Relaxed point defects in CdGe2O5 (Pbam)

Each is one defect in a periodic cell, named by the atoms that it adds and removes. Nearby atoms may have rearranged, and its site needn't be the most stable one. Unless it was free, the lattice is the bulk crystal's, which may come from another functional.

Cd in place of one O atom (Cd17Ge32O79, charge +2), loosely relaxed in r2SCAN:
128
Lattice="0 0 11.4309 -7.3475 -8.1834 5.7155 7.3475 -8.1834 5.7155" pbc="T T T"
O -1.109 -3.444 2.856
Ge 0.824 -1.242 2.867
O -3.657 -4.181 4.064
O -0.77 -5.763 4.223
Ge 0.046 -4.078 4.299
O 0.837 -2.397 4.258
O 4.838 -7.688 5.71
O -2.619 -7.603 5.711
Cd 1.017 -6.857 5.71
Cd -2.431 -5.409 5.711
Cd 4.651 -5.417 5.707
O 1.184 -4.584 5.707
O -1.109 -3.56 5.71
Cd -0.986 -1.294 5.708
Ge -3.724 -8.176 7.121
Ge 3.662 -8.171 7.117
Ge 0.048 -4.079 7.119
O 4.446 -9.873 7.2
O -2.832 -9.816 7.173
O 2.871 -6.478 7.178
O -0.756 -5.772 7.19
O 0.842 -2.4 7.165
O -4.682 -6.539 7.258
O 7.163 -8.344 7.449
O -0.014 -8.194 7.364
O -3.653 -4.192 7.358
O -2.589 -7.479 8.541
O -1.109 -11.632 8.571
Ge 4.505 -11.079 8.576
Ge -2.842 -11.033 8.552
Ge 0.828 -9.393 8.558
O -4.799 -8.822 8.574
O 2.532 -8.755 8.576
O 4.787 -7.554 8.58
Ge -0.823 -6.993 8.56
Ge 2.877 -5.268 8.557
O 1.153 -4.693 8.558
O -1.113 -3.452 8.557
Ge 0.822 -1.239 8.551
Ge -4.491 -5.326 8.652
O -3.632 -12.249 9.765
O -0.024 -8.223 9.753
O -7.287 -8.143 9.788
O -3.653 -4.091 9.757
O -2.782 -9.835 9.927
O -0.799 -5.784 9.933
O 0.86 -2.432 9.946
O -0.738 -14.015 9.955
Ge -0.004 -12.272 9.954
O 0.896 -10.625 9.961
O 4.443 -9.873 9.959
Ge -3.652 -8.19 10.025
Ge 3.662 -8.123 10.01
O -4.49 -6.517 10.004
O 2.862 -6.447 9.95
Ge 0.034 -4.105 10.012
Cd 0.572 -15.453 11.429
Cd 2.061 -13.274 11.427
O -1.069 -11.831 11.427
Cd -4.636 -10.963 11.425
Cd 2.769 -10.716 11.42
Cd -0.978 -9.514 11.424
O -4.784 -8.724 11.425
O 2.493 -8.568 11.424
O -2.497 -7.681 11.426
O 4.829 -7.689 11.425
Cd 0.951 -6.852 11.425
Cd -2.637 -5.428 11.424
Cd 4.637 -5.384 11.425
O 1.168 -4.608 11.423
O -1.135 -3.638 11.425
Cd -1.131 -1.452 11.421
Ge -3.653 -8.19 12.826
Ge 3.66 -8.126 12.839
Ge 0.037 -4.104 12.836
O -0.722 -14.02 12.893
Ge -0.009 -12.267 12.903
O 0.893 -10.625 12.89
O 4.435 -9.878 12.885
O -2.786 -9.837 12.922
O -4.495 -6.519 12.851
O 2.86 -6.449 12.898
O -0.796 -5.784 12.912
O 0.879 -2.44 12.908
O -3.625 -12.257 13.084
O -0.03 -8.226 13.098
O -7.295 -8.149 13.057
O -3.645 -4.099 13.092
Ge -4.489 -5.324 14.201
Ge -0.834 -15.179 14.344
O 1.136 -12.897 14.344
O -1.114 -11.634 14.28
Ge 4.503 -11.079 14.27
Ge -2.845 -11.032 14.297
Ge 0.827 -9.389 14.293
O -4.799 -8.825 14.276
O 2.531 -8.754 14.276
O 4.789 -7.559 14.266
O -2.589 -7.481 14.307
Ge -0.824 -6.988 14.288
Ge 2.878 -5.268 14.29
O 1.152 -4.699 14.293
O 7.174 -8.329 15.4
O -3.669 -12.225 15.47
O -0.008 -8.181 15.485
O 4.454 -9.87 15.645
O -4.671 -6.534 15.596
O -0.89 -13.919 15.658
O 0.838 -10.591 15.664
O -2.829 -9.813 15.676
Ge -3.723 -8.173 15.729
Ge 3.666 -8.17 15.731
O 2.881 -6.475 15.672
Ge -0.008 -12.264 15.756
Cd 1.015 -15.046 17.142
O 1.144 -12.784 17.139
O -1.153 -11.736 17.142
Cd -4.665 -10.954 17.139
Cd 2.677 -10.947 17.14
Cd -1.002 -9.468 17.138
O -4.879 -8.67 17.14
O 2.522 -8.668 17.138
Ge -0.006 -12.264 18.528
O -0.885 -13.92 18.619
O 0.852 -10.599 18.621
O -3.66 -12.233 18.81
Ge -0.835 -15.177 19.936
O 1.135 -12.906 19.938

Cd in place of one O atom (Cd17Ge32O79, charge +4), loosely relaxed in r2SCAN:
128
Lattice="0 0 11.4309 -7.3475 -8.1834 5.7155 7.3475 -8.1834 5.7155" pbc="T T T"
O 0.651 -2.136 1.504
O -1.207 -3.426 2.853
Ge 1.182 -1.371 3.029
O -0.828 -5.735 4.197
Ge -0.042 -4.079 4.338
O 0.673 -2.295 4.41
O -2.461 -7.612 5.705
Cd 0.886 -6.809 5.709
Cd -2.684 -5.396 5.71
Cd 4.631 -5.433 5.671
O 1.136 -4.562 5.704
O -1.188 -3.603 5.739
O 4.759 -7.835 5.764
Cd -1.092 -1.369 5.854
Ge -3.536 -8.179 7.105
Ge 3.415 -8.172 7.08
Ge -0.001 -4.082 7.143
O 4.113 -10.005 7.2
O -2.62 -9.777 7.204
O 2.79 -6.464 7.186
O -0.785 -5.759 7.213
O 0.839 -2.42 7.185
O -4.635 -6.677 7.255
O 0.002 -8.185 7.419
O -3.73 -4.239 7.376
O -0.012 -0.014 7.351
Cd 6.046 -9.36 7.796
O 4.838 -7.545 8.531
Ge 0.897 -1.179 8.514
O -1.108 -11.673 8.584
Ge 4.293 -11.237 8.64
Ge -2.778 -10.961 8.588
Ge 0.781 -9.394 8.623
O -4.532 -9.042 8.608
O 2.495 -8.715 8.628
O -2.547 -7.407 8.596
Ge -0.78 -6.95 8.607
Ge -4.539 -5.434 8.598
Ge 2.863 -5.253 8.585
O 1.143 -4.667 8.598
O -1.161 -3.423 8.584
O -7.179 -8.067 8.94
O -3.697 -12.117 9.771
O 4.59 -9.823 9.825
O 0.03 -8.133 9.809
O -3.68 -4.23 9.766
O 3.49 -12.283 9.851
O 0.772 -2.347 9.938
O -0.928 -13.956 9.959
Ge -0.035 -12.295 10.045
O 0.798 -10.601 9.997
O -2.583 -9.769 9.96
Ge 3.663 -8.165 10.039
O -4.609 -6.649 9.959
O 2.953 -6.438 9.975
O -0.78 -5.727 9.992
Ge 0.014 -4.064 10.024
Ge -3.54 -8.184 10.074
Cd -1.144 -1.355 10.775
Cd 1.096 -15.056 11.382
O 1.149 -12.799 11.435
O -4.747 -8.785 11.404
O 2.52 -8.642 11.428
O 4.855 -7.727 11.431
Cd 1.016 -6.806 11.448
Cd -2.638 -5.407 11.425
O -1.155 -11.828 11.486
Cd -4.61 -11.006 11.536
Cd 2.615 -10.943 11.495
Cd -0.909 -9.513 11.463
O -2.503 -7.614 11.495
Cd 4.619 -5.354 11.501
O 1.16 -4.474 11.475
O -1.156 -3.506 11.453
O -0.697 -14.131 12.799
Ge 0.036 -12.29 12.84
Ge -3.649 -8.222 12.848
Ge 3.667 -8.168 12.845
Ge -0.031 -4.062 12.845
O 0.821 -10.606 12.947
O -2.757 -9.875 12.911
O 4.345 -9.949 12.891
O 2.94 -6.407 12.916
O -0.753 -5.746 12.896
O -4.654 -6.655 12.962
O -3.586 -12.321 13.11
O -0.002 -8.168 13.076
O -3.642 -4.321 13.151
O 1.085 -12.974 14.324
O -1.126 -11.842 14.303
Ge 4.404 -11.19 14.251
Ge -2.788 -11.055 14.299
Ge 0.798 -9.354 14.285
O -4.705 -8.933 14.311
O 2.482 -8.673 14.254
O 4.838 -7.695 14.311
O -2.555 -7.497 14.267
Ge -0.823 -6.967 14.261
Ge -4.576 -5.43 14.302
Ge 2.875 -5.17 14.291
O 1.146 -4.477 14.295
Ge -0.934 -14.84 14.37
O -7.218 -8.074 15.433
O -3.69 -12.189 15.486
O -0.006 -8.143 15.466
O 4.241 -9.951 15.625
O 0.83 -10.571 15.657
O -2.656 -9.827 15.651
Ge -3.573 -8.215 15.741
Ge 3.565 -8.157 15.704
O -4.466 -6.563 15.703
O 2.933 -6.394 15.671
Ge 0.034 -12.236 15.785
O -0.799 -13.988 15.866
Cd 2.649 -11.009 17.111
Cd -4.632 -10.934 17.1
O 2.367 -8.619 17.075
Cd 1.023 -15.064 17.182
O 1.172 -12.771 17.172
O -1.123 -11.755 17.166
Cd -0.88 -9.484 17.158
O -4.715 -8.75 17.159
O -0.857 -13.95 18.606
Ge 0.006 -12.268 18.581
O 0.895 -10.613 18.682
O -3.693 -12.121 18.82
Ge -0.836 -15.118 19.983
O 1.077 -12.974 20.036

Cd in place of one O atom (Cd17Ge32O79, charge +3, atomic moments summing to 0.7 μB), loosely relaxed in r2SCAN:
128
Lattice="0 0 11.4309 -7.3475 -8.1834 5.7155 7.3475 -8.1834 5.7155" pbc="T T T"
O -1.119 -3.471 2.861
Ge 0.815 -1.239 2.865
O -3.677 -4.197 4.078
O -0.743 -5.776 4.223
Ge 0.056 -4.081 4.298
O 0.831 -2.393 4.255
O 4.848 -7.686 5.711
O -2.648 -7.581 5.71
Cd 1.025 -6.859 5.709
Cd -2.379 -5.415 5.711
Cd 4.625 -5.427 5.709
O 1.195 -4.582 5.708
O -1.102 -3.565 5.71
Cd -0.98 -1.299 5.709
Ge -3.739 -8.175 7.12
Ge 3.671 -8.172 7.119
Ge 0.058 -4.082 7.12
O 4.455 -9.874 7.2
O -2.838 -9.803 7.163
O 2.88 -6.477 7.179
O -0.735 -5.781 7.192
O 0.836 -2.397 7.166
O -4.738 -6.551 7.273
O -3.671 -4.206 7.342
O 7.172 -8.322 7.445
O -0.012 -8.204 7.364
O -1.134 -11.6 8.534
Ge -2.876 -11.014 8.539
O -2.602 -7.465 8.534
Ge 4.508 -11.077 8.577
Ge 0.839 -9.399 8.553
O -4.8 -8.836 8.575
O 2.537 -8.756 8.58
O 4.796 -7.552 8.578
Ge -0.822 -7.006 8.557
Ge 2.88 -5.265 8.558
O 1.159 -4.686 8.56
O -1.119 -3.475 8.554
Ge 0.814 -1.238 8.553
Ge -4.499 -5.329 8.657
O -3.653 -4.093 9.745
O -3.616 -12.25 9.765
O -0.029 -8.258 9.751
O -7.289 -8.141 9.79
Ge -0.07 -12.242 9.874
O -2.779 -9.83 9.924
O -0.781 -5.808 9.936
O 0.836 -2.428 9.95
O -0.701 -13.995 9.965
O 0.91 -10.667 9.971
O 4.442 -9.879 9.961
Ge -3.658 -8.188 10.025
Ge 3.671 -8.118 10.011
O -4.502 -6.518 10.004
O 2.876 -6.44 9.953
Ge 0.03 -4.114 10.012
Cd 0.59 -15.444 11.426
Cd 2.169 -13.282 11.425
O -1.004 -11.848 11.426
Cd -4.645 -10.963 11.425
Cd 2.783 -10.692 11.423
Cd -0.992 -9.501 11.425
O -4.786 -8.727 11.423
O 2.497 -8.559 11.425
O -2.505 -7.676 11.426
O 4.838 -7.689 11.427
Cd 0.955 -6.854 11.425
Cd -2.633 -5.431 11.424
Cd 4.627 -5.376 11.424
O 1.165 -4.607 11.424
O -1.145 -3.656 11.425
Cd -1.116 -1.458 11.425
Ge -3.661 -8.189 12.824
Ge 3.67 -8.119 12.842
O -4.508 -6.52 12.846
Ge 0.031 -4.114 12.837
O -0.692 -13.998 12.882
O 0.914 -10.666 12.881
O 4.438 -9.882 12.887
O -2.785 -9.833 12.922
O 2.87 -6.444 12.898
O -0.777 -5.809 12.91
O 0.843 -2.431 12.903
Ge -0.066 -12.242 12.975
O -3.611 -12.256 13.084
O -0.033 -8.263 13.1
O -7.293 -8.146 13.057
O -3.648 -4.1 13.105
Ge -4.499 -5.329 14.193
Ge -0.825 -15.178 14.343
O 1.128 -12.892 14.336
O -1.134 -11.6 14.312
Ge 4.508 -11.077 14.272
Ge -2.874 -11.012 14.308
Ge 0.839 -9.398 14.298
O -4.8 -8.837 14.275
O 2.537 -8.756 14.273
O 4.798 -7.552 14.271
O -2.603 -7.464 14.314
Ge -0.823 -7.003 14.291
Ge 2.879 -5.266 14.291
O 1.159 -4.686 14.291
O 7.177 -8.315 15.403
O -3.687 -12.209 15.472
O -0.008 -8.196 15.486
O -0.893 -13.906 15.646
O 4.462 -9.872 15.647
O -4.732 -6.549 15.578
O 0.859 -10.601 15.662
O -2.832 -9.799 15.684
Ge -3.737 -8.174 15.729
Ge 3.674 -8.172 15.732
O 2.886 -6.475 15.672
Ge -0.003 -12.26 15.769
Cd 1.01 -15.056 17.14
O 1.152 -12.79 17.139
O -1.15 -11.731 17.141
Cd -4.691 -10.95 17.14
Cd 2.697 -10.944 17.14
Cd -1.012 -9.459 17.139
O -4.891 -8.67 17.139
O 2.531 -8.667 17.14
Ge -0.001 -12.261 18.511
O -0.888 -13.908 18.63
O 0.867 -10.606 18.623
O -3.683 -12.217 18.807
Ge -0.825 -15.177 19.935
O 1.127 -12.895 19.948

Cd in place of one Ge atom (Cd17Ge31O80, charge -2), loosely relaxed in r2SCAN:
128
Lattice="0 0 11.4309 -7.3475 -8.1834 5.7155 7.3475 -8.1834 5.7155" pbc="T T T"
O -1.126 -3.441 2.856
Ge 0.836 -1.196 2.856
O -3.678 -4.102 4.049
O 3.666 -4.13 4.045
O -0.885 -5.746 4.233
O 0.835 -2.415 4.23
Ge -0.022 -4.089 4.308
O -2.455 -7.764 5.666
O 4.804 -7.616 5.748
Cd 0.963 -6.873 5.727
Cd 4.663 -5.393 5.714
O 1.131 -4.607 5.713
O -1.146 -3.573 5.705
Cd -0.966 -1.297 5.699
Cd -2.742 -5.418 5.774
O -4.426 -6.621 6.901
Ge -3.653 -8.23 7.076
Ge 3.667 -8.193 7.121
Ge -0.027 -4.087 7.122
O -2.828 -9.905 7.194
O 4.516 -9.86 7.193
O 2.776 -6.544 7.201
O -0.842 -5.783 7.184
O 0.824 -2.416 7.192
O -0.005 -8.194 7.383
O 3.622 -4.129 7.377
O -1.118 -11.667 8.572
Ge -2.845 -11.097 8.572
Ge 4.484 -11.074 8.572
Ge 0.815 -9.4 8.573
O 2.55 -8.853 8.573
O -4.791 -8.8 8.572
O -2.557 -7.59 8.572
O 4.773 -7.552 8.572
Ge -0.849 -6.984 8.572
Cd -4.393 -5.323 8.572
Ge 2.807 -5.334 8.572
O 1.097 -4.733 8.572
O -1.099 -3.474 8.571
Ge 0.829 -1.209 8.572
O -0.007 -8.195 9.762
O 3.621 -4.128 9.766
O 2.777 -6.544 9.942
O -0.81 -13.954 9.961
Ge 0.008 -12.287 10.032
O 0.831 -10.605 9.952
O -2.828 -9.905 9.95
O 4.517 -9.859 9.951
Ge 3.669 -8.191 10.023
O -0.842 -5.783 9.959
Ge -0.026 -4.087 10.022
O 0.824 -2.416 9.953
Ge -3.652 -8.229 10.069
O -4.425 -6.62 10.243
Cd 1.036 -15.057 11.432
O -1.168 -11.777 11.416
Cd -4.678 -11.003 11.432
Cd 2.65 -10.955 11.439
O 2.551 -8.712 11.447
O 4.805 -7.616 11.398
Cd 0.963 -6.873 11.416
Cd -2.741 -5.419 11.372
Cd 4.663 -5.393 11.431
O 1.132 -4.606 11.43
O -1.145 -3.573 11.439
Cd -0.967 -1.297 11.445
O 1.128 -12.775 11.453
Cd -0.971 -9.52 11.466
O -4.799 -8.8 11.478
O -2.455 -7.764 11.479
Ge -3.652 -8.228 12.841
Ge 3.706 -8.145 12.835
Ge -0.021 -4.089 12.835
O -0.915 -13.965 12.886
Ge -0.051 -12.279 12.862
O 0.742 -10.552 12.896
O -2.836 -9.911 12.911
O -4.49 -6.549 12.937
O 2.763 -6.529 12.905
O -0.884 -5.746 12.907
O 0.837 -2.416 12.915
O 3.817 -11.968 12.96
O 4.739 -9.645 12.973
O 0 -16.356 13.099
O -7.318 -8.163 13.098
O 0.04 -8.129 13.101
O -3.677 -4.104 13.096
O 3.666 -4.131 13.099
Ge -0.844 -15.133 14.287
O 0.919 -12.86 14.289
O -1.212 -11.657 14.288
Ge -2.904 -11.093 14.287
Ge 4.549 -10.943 14.288
Ge 0.833 -9.369 14.288
O -4.777 -8.869 14.287
O 2.601 -8.883 14.287
O -2.523 -7.611 14.287
O 4.757 -7.333 14.289
Ge -0.828 -6.951 14.286
Ge -4.481 -5.322 14.288
Ge 2.827 -5.333 14.288
O 1.102 -4.733 14.288
O 0.001 -16.355 15.475
O -7.32 -8.164 15.477
O 0.04 -8.128 15.474
O 3.819 -11.968 15.615
O 4.737 -9.645 15.604
O -4.489 -6.549 15.638
O -0.918 -13.964 15.687
Ge -0.052 -12.278 15.715
O 0.742 -10.552 15.681
O -2.835 -9.911 15.663
Ge -3.65 -8.227 15.733
Ge 3.705 -8.146 15.741
O 2.763 -6.529 15.67
Cd 1.036 -15.056 17.142
O 1.127 -12.775 17.123
Cd -4.678 -11.003 17.141
Cd 2.65 -10.956 17.135
Cd -0.971 -9.52 17.11
O -4.798 -8.8 17.096
O 2.549 -8.713 17.128
O -1.168 -11.777 17.16
Ge 0.009 -12.287 18.544
O -0.81 -13.954 18.613
O 0.831 -10.605 18.625
Ge -0.807 -15.144 20.003
O 1.138 -12.911 20.004

Cd in place of one Ge atom (Cd17Ge31O80, charge -1, atomic moments summing to 0.9 μB), loosely relaxed in r2SCAN:
128
Lattice="0 0 11.4309 -7.3475 -8.1834 5.7155 7.3475 -8.1834 5.7155" pbc="T T T"
O -1.123 -3.443 2.856
Ge 0.836 -1.197 2.856
O 3.665 -4.132 4.048
O -0.873 -5.752 4.232
O 0.84 -2.413 4.233
Ge -0.015 -4.088 4.307
O -2.472 -7.752 5.678
O 4.805 -7.624 5.739
Cd 0.967 -6.875 5.726
Cd -2.708 -5.425 5.721
Cd 4.665 -5.393 5.721
O 1.132 -4.607 5.714
O -1.149 -3.577 5.708
Cd -0.961 -1.297 5.692
O -4.431 -6.588 6.945
Ge -3.65 -8.234 7.088
Ge 3.669 -8.19 7.122
Ge -0.019 -4.091 7.121
O -2.839 -9.907 7.194
O 4.521 -9.857 7.19
O 2.781 -6.543 7.2
O -0.858 -5.776 7.187
O 0.829 -2.418 7.192
O -0.009 -8.189 7.38
O 3.627 -4.127 7.38
O -1.122 -11.669 8.572
Ge -2.849 -11.107 8.572
Ge 4.492 -11.063 8.572
Ge 0.812 -9.395 8.573
O 2.552 -8.856 8.572
O -4.794 -8.779 8.572
O -2.56 -7.58 8.572
O 4.777 -7.55 8.572
Ge -0.842 -6.98 8.572
Cd -4.314 -5.319 8.57
Ge 2.81 -5.334 8.572
O 1.094 -4.739 8.573
O -1.104 -3.469 8.572
Ge 0.824 -1.211 8.572
O 3.668 -12.275 9.763
O -0.009 -8.189 9.765
O 3.627 -4.125 9.764
O 2.782 -6.543 9.943
O -0.816 -13.957 9.96
Ge 0.001 -12.286 10.032
O 0.82 -10.602 9.951
O -2.839 -9.907 9.951
O 4.522 -9.857 9.954
Ge 3.671 -8.19 10.022
O -0.858 -5.775 9.956
Ge -0.02 -4.09 10.024
O 0.828 -2.418 9.954
Ge -3.649 -8.233 10.056
O -4.431 -6.588 10.198
Cd 1.01 -15.052 11.426
O 1.136 -12.778 11.446
O -1.162 -11.778 11.424
Cd -4.674 -10.993 11.434
Cd 2.635 -10.953 11.415
O 2.548 -8.716 11.443
O 4.806 -7.624 11.406
Cd 0.968 -6.875 11.418
Cd -2.707 -5.426 11.425
Cd 4.665 -5.394 11.424
O 1.132 -4.607 11.43
O -1.149 -3.577 11.437
Cd -0.972 -9.523 11.466
O -4.809 -8.76 11.462
O -2.473 -7.752 11.467
Cd -0.962 -1.298 11.453
Ge -3.66 -8.218 12.845
Ge 3.695 -8.149 12.832
Ge -0.014 -4.089 12.837
O -0.899 -13.965 12.888
Ge -0.034 -12.282 12.864
O 0.763 -10.561 12.895
O -2.854 -9.903 12.907
O 4.702 -9.69 12.947
O -4.487 -6.532 12.924
O 2.764 -6.533 12.909
O -0.871 -5.753 12.911
O 0.842 -2.414 12.913
O 3.791 -12.004 12.991
O 0.005 -16.356 13.098
O -7.331 -8.173 13.097
O 0.035 -8.142 13.099
O 3.665 -4.133 13.096
Ge -0.838 -15.135 14.286
O 0.959 -12.866 14.288
O -1.197 -11.649 14.287
Ge -2.897 -11.092 14.287
Ge 4.568 -10.927 14.288
Ge 0.835 -9.378 14.288
O 2.604 -8.89 14.287
O -4.79 -8.844 14.287
O -2.527 -7.604 14.287
O 4.76 -7.385 14.289
Ge -0.822 -6.961 14.288
Ge -4.49 -5.312 14.288
Ge 2.826 -5.332 14.287
O 1.104 -4.729 14.288
O 0.005 -16.356 15.476
O -7.332 -8.174 15.478
O 0.034 -8.142 15.477
O 3.792 -12.005 15.584
O 4.701 -9.69 15.63
O -0.901 -13.964 15.685
Ge -0.034 -12.282 15.711
O 0.764 -10.561 15.682
O -2.853 -9.903 15.668
Ge -3.659 -8.218 15.729
Ge 3.694 -8.149 15.744
O -4.485 -6.531 15.651
O 2.763 -6.533 15.665
Cd 1.01 -15.052 17.148
O 1.136 -12.778 17.129
Cd -4.673 -10.992 17.14
Cd -0.972 -9.523 17.111
O -4.808 -8.76 17.112
O 2.547 -8.716 17.132
O -1.161 -11.779 17.152
Cd 2.635 -10.953 17.159
Ge 0.001 -12.287 18.544
O -0.816 -13.957 18.615
O 0.82 -10.602 18.627
O 3.668 -12.277 18.812
Ge -0.814 -15.15 20.003
O 1.132 -12.91 20.004

Ge in place of one O atom (Cd16Ge33O79, charge +2), loosely relaxed in r2SCAN:
128
Lattice="0 0 11.4309 -7.3475 -8.1834 5.7155 7.3475 -8.1834 5.7155" pbc="T T T"
O -1.07 -3.489 2.878
Ge 0.975 -1.491 3.016
O 3.699 -4.143 4.029
O -0.873 -5.821 4.24
O -0.013 -0.347 4.213
Ge 0.051 -4.225 4.343
O 1.1 -2.699 4.276
O -2.535 -7.682 5.713
O 4.815 -7.727 5.749
Cd 0.951 -6.933 5.711
Cd -2.68 -5.404 5.721
Cd 4.602 -5.423 5.687
O -1.108 -3.62 5.7
O 1.152 -4.716 5.777
Cd -0.97 -1.392 5.936
Ge -3.689 -8.176 7.109
Ge 3.574 -8.163 7.107
Ge 0.013 -4.128 7.142
O -2.906 -9.865 7.187
O 4.482 -9.895 7.217
O -4.483 -6.481 7.157
O 2.811 -6.492 7.196
O -0.877 -5.773 7.22
O 0.831 -2.423 7.215
O -0.031 -8.196 7.387
O -1.126 -11.593 8.533
Ge 4.508 -11.202 8.543
Ge 6.034 -8.87 8.513
O 4.761 -7.549 8.547
Ge -2.876 -11.085 8.561
Ge 0.809 -9.398 8.566
O 2.554 -8.841 8.589
O -4.865 -8.749 8.551
O -2.588 -7.556 8.584
Ge -0.855 -6.979 8.585
Ge -4.482 -5.304 8.555
Ge 2.85 -5.282 8.577
O 1.119 -4.72 8.597
O -1.123 -3.456 8.579
Ge 0.826 -1.207 8.606
O 4.811 -9.76 9.749
O 3.614 -12.195 9.774
O 0 -8.17 9.765
O -3.672 -4.118 9.756
O 0.854 -10.588 9.931
O -2.942 -9.867 9.933
O -4.586 -6.508 9.93
O -0.87 -13.908 9.952
Ge -0.042 -12.221 9.987
Ge -3.731 -8.173 10.024
Ge 3.634 -8.127 10.023
O 2.809 -6.493 9.951
O -0.853 -5.768 9.964
Ge -0.007 -4.103 10.031
O 0.813 -2.406 9.983
Cd 1.051 -14.974 11.349
O -1.202 -11.604 11.328
Cd -0.99 -1.347 11.336
O 1.076 -12.734 11.415
Cd -1.05 -9.397 11.393
O -4.872 -8.689 11.427
O 2.569 -8.747 11.396
O -2.582 -7.666 11.422
O 4.83 -7.687 11.403
Cd 0.991 -6.871 11.432
Cd -2.677 -5.427 11.402
Cd 4.705 -5.413 11.411
O 1.149 -4.615 11.425
Cd -4.578 -10.981 11.491
Cd 2.628 -10.984 11.455
O -1.137 -3.578 11.456
Ge -0.11 -12.085 12.742
O -1.018 -13.664 12.849
Ge -3.729 -8.18 12.835
Ge 3.692 -8.19 12.83
Ge 0.018 -4.14 12.837
O 0.86 -10.547 12.89
O 4.503 -9.875 12.901
O -2.875 -9.846 12.913
O -4.588 -6.528 12.909
O 2.859 -6.533 12.878
O -0.885 -5.774 12.901
O 0.922 -2.447 12.907
O -3.677 -12.262 13.115
O 3.661 -12.262 13.086
O 0.013 -8.163 13.083
O -3.642 -4.179 13.08
O 3.668 -4.113 13.077
Ge -0.09 -14.641 14.062
O 1.083 -12.963 14.207
O -1.094 -11.501 14.311
Ge 4.495 -11.084 14.287
Ge -2.858 -11.047 14.304
Ge 0.833 -9.372 14.288
O -4.814 -8.797 14.312
O 2.564 -8.814 14.272
O -2.582 -7.559 14.274
O 4.81 -7.575 14.292
Ge -0.853 -6.996 14.265
Ge -4.54 -5.318 14.267
Ge 2.869 -5.338 14.269
O 1.109 -4.855 14.265
O -3.638 -12.297 15.49
O -0.045 -8.229 15.472
O -0.71 -13.918 15.649
O 0.943 -10.619 15.627
O -2.892 -9.863 15.695
O 4.489 -9.884 15.672
Ge -3.68 -8.175 15.737
Ge 3.674 -8.199 15.729
O -4.464 -6.457 15.677
O 2.846 -6.534 15.668
Ge 0.016 -12.203 15.764
Cd 0.924 -15.057 17.144
O -1.143 -11.729 17.144
Cd -4.633 -10.96 17.128
Cd 2.689 -10.984 17.139
O 2.501 -8.709 17.133
O -4.865 -8.645 17.143
O 1.166 -12.76 17.154
Cd -1.035 -9.489 17.166
Ge 0.008 -12.258 18.543
O -0.841 -13.94 18.614
O 0.865 -10.595 18.613
O 0.007 -16.349 18.876
Ge -0.832 -15.123 20.023
O 1.099 -12.908 20.002
O 0.006 -16.329 21.251
